Relaxed surfaces of GaSiNi6 (Fm-3m)

Miller indices refer to the conventional cell with roughly a = 7.0 Å. A slab's termination, or an adsorbate's site, needn't be the most stable one. Unless it was free, the lattice is the bulk crystal's, which may come from another functional.

A (111) slab (3 Ga, 18 Ni and 3 Si atoms, net moment 5.6 μB), relaxed in r2SCAN with the first 8 atoms held:
24
Lattice="4.9507 0 0 -2.4754 4.2874 0 0 0 24.0856" pbc="T T F"
Ni 0 1.429 11.032
Si 2.475 1.429 11.032
Ni -1.238 3.573 11.032
Ni 1.238 3.573 11.032
Ni 1.238 0.715 13.053
Ni 3.713 0.715 13.053
Ga 0 2.858 13.053
Ni 2.475 2.858 13.053
Ni 1.242 0.717 7.001
Ni 3.709 0.717 7.001
Ni 2.475 2.853 7.001
Si 0 2.858 7.061
Ga 0 0 9.01
Ni 2.475 0.006 9.015
Ni 1.243 2.141 9.015
Ni 3.708 2.141 9.015
Si 0 0 15.042
Ni 2.475 0.013 15.076
Ni 1.249 2.137 15.076
Ni 3.702 2.137 15.076
Ni 0 1.413 17.013
Ni -1.252 3.581 17.013
Ni 1.252 3.581 17.013
Ga 2.475 1.429 17.268

A (331) slab (7 Ga, 42 Ni and 7 Si atoms, net moment 12.1 μB), relaxed in r2SCAN with the first 24 atoms held:
56
Lattice="4.9507 0 0 2.4754 10.7898 0 0 0 26.0267" pbc="T T F"
Ni 2.475 1.136 11.006
Ga 4.951 1.136 11.006
Ni 3.713 6.531 11.006
Ni 6.188 6.531 11.006
Ni 1.238 3.123 11.809
Ni 3.713 3.123 11.809
Si 2.475 8.518 11.809
Ni 4.951 8.518 11.809
Ga 2.475 5.111 12.612
Ni 4.951 5.111 12.612
Ni 3.713 10.506 12.612
Ni 6.188 10.506 12.612
Si 2.475 1.704 13.415
Ni 4.951 1.704 13.415
Ni 3.713 7.099 13.415
Ni 6.188 7.099 13.415
Ni 1.238 3.691 14.218
Ni 3.713 3.691 14.218
Ni 2.475 9.086 14.218
Ga 4.951 9.086 14.218
Ni 1.238 0.284 15.021
Ni 3.713 0.284 15.021
Ni 2.475 5.679 15.021
Si 4.951 5.679 15.021
Ni 1.277 1.977 7.198
Ni 3.673 1.977 7.198
Ga 2.475 4.104 7.629
Ni 4.951 3.965 7.863
Ni 4.951 0.529 8.604
Si 2.475 0.595 8.713
Ni 3.733 5.92 8.67
Ni 6.169 5.92 8.67
Ga 4.951 7.98 9.241
Ni 1.245 2.583 9.427
Ni 3.706 2.583 9.427
Ni 2.475 7.939 9.455
Ni 3.727 9.914 10.145
Ni 6.174 9.914 10.145
Ni 2.475 4.532 10.202
Si 4.951 4.546 10.24
Ni 2.475 2.254 15.804
Ga 4.951 2.264 15.813
Ni 3.701 7.677 15.895
Ni 6.2 7.677 15.895
Si 2.475 9.685 16.545
Ni 1.248 4.26 16.588
Ni 3.703 4.26 16.588
Ni 4.951 9.637 16.634
Ni 1.238 0.811 17.405
Ni 3.713 0.811 17.405
Ni 4.951 6.205 17.409
Ga 2.475 6.366 17.547
Si 2.475 2.735 18.118
Ni 4.951 2.764 18.197
Ni 1.274 4.659 18.858
Ni 3.677 4.659 18.858

A (110) slab (5 Ga, 30 Ni and 5 Si atoms, net moment 7.7 μB), relaxed in r2SCAN:
40
Lattice="4.9507 0 0 0 7.0014 0 0 0 26.3568" pbc="T T F"
Ni 1.205 1.825 7.185
Ni 3.746 1.825 7.185
Ga 0 6.892 8.078
Ni 2.475 3.541 8.231
Ni 2.475 0.014 8.262
Si 0 3.489 8.358
Ni 1.227 5.255 9.398
Ni 3.724 5.255 9.398
Ni 1.236 1.729 9.501
Ni 3.714 1.729 9.501
Ni 0 3.5 10.721
Ga 2.475 3.516 10.704
Ni 0 6.994 10.677
Si 2.475 6.969 10.713
Ni 1.244 1.74 11.942
Ni 3.707 1.74 11.942
Ni 1.233 5.255 11.932
Ni 3.717 5.255 11.932
Si 0 3.487 13.178
Ni 2.475 3.507 13.178
Ga 0 6.999 13.178
Ni 2.475 6.989 13.178
Ni 1.244 1.74 14.415
Ni 3.707 1.74 14.415
Ni 1.233 5.255 14.425
Ni 3.717 5.255 14.425
Ni 0 3.5 15.636
Si 2.475 6.969 15.643
Ga 2.475 3.516 15.652
Ni 0 6.994 15.68
Ni 1.236 1.729 16.855
Ni 3.714 1.729 16.855
Ni 1.227 5.255 16.959
Ni 3.724 5.255 16.959
Si 0 3.489 17.999
Ni 2.475 0.014 18.095
Ni 2.475 3.541 18.126
Ga 0 6.892 18.279
Ni 1.205 1.825 19.171
Ni 3.746 1.825 19.171

A (211) slab (8 Ga, 48 Ni and 8 Si atoms, net moment 12.8 μB), relaxed in r2SCAN with the first 20 atoms held:
64
Lattice="4.9507 0 0 0 12.1267 0 0 0 25.4132" pbc="T T F"
Ni 1.238 2.021 11.277
Ni 3.713 2.021 11.277
Ni 1.238 8.084 11.277
Ni 3.713 8.084 11.277
Ni 0 0 11.992
Ga 2.475 0 11.992
Ni 0 6.063 11.992
Si 2.475 6.063 11.992
Ni 1.238 4.042 12.707
Ni 3.713 4.042 12.707
Ni 1.238 10.106 12.707
Ni 3.713 10.106 12.707
Si 0 2.021 13.421
Ni 2.475 2.021 13.421
Ga 0 8.084 13.421
Ni 2.475 8.084 13.421
Ni 1.238 0 14.136
Ni 3.713 0 14.136
Ni 1.238 6.063 14.136
Ni 3.713 6.063 14.136
Ni 1.239 1.896 7.182
Ni 3.711 1.896 7.182
Ga 0 11.964 7.526
Ni 2.475 6.009 7.823
Ni 2.475 12.062 7.777
Si 0 5.877 7.956
Ni 1.244 3.995 8.383
Ni 3.707 3.995 8.383
Ni 1.202 10.098 8.535
Ni 3.748 10.098 8.535
Ni 0 7.99 9.036
Ga 2.475 8.107 9.004
Ni 0 2.002 9.169
Si 2.475 2.018 9.183
Ni 1.229 0.005 9.845
Ni 3.721 0.005 9.845
Ni 1.264 6.063 9.901
Ni 3.687 6.063 9.901
Ga 0 4.049 10.547
Ni 2.475 4.02 10.554
Si 0 10.079 10.601
Ni 2.475 10.098 10.586
Ni 0 4.029 14.839
Ga 2.475 4.07 14.855
Ni 0 10.108 14.854
Si 2.475 10.083 14.869
Ni 1.25 8.097 15.541
Ni 3.701 8.097 15.541
Ni 1.232 2.019 15.561
Ni 3.718 2.019 15.561
Si 0 6 16.231
Ni 2.475 12.092 16.245
Ga 0 12.094 16.279
Ni 2.475 6.128 16.374
Ni 1.244 4.062 16.972
Ni 3.707 4.062 16.972
Ni 1.245 10.092 17.01
Ni 3.706 10.092 17.01
Ni 0 7.911 17.549
Si 2.475 2.098 17.612
Ni 0 2.102 17.678
Ga 2.475 8.156 17.749
Ni 1.284 0.176 18.294
Ni 3.667 0.176 18.294
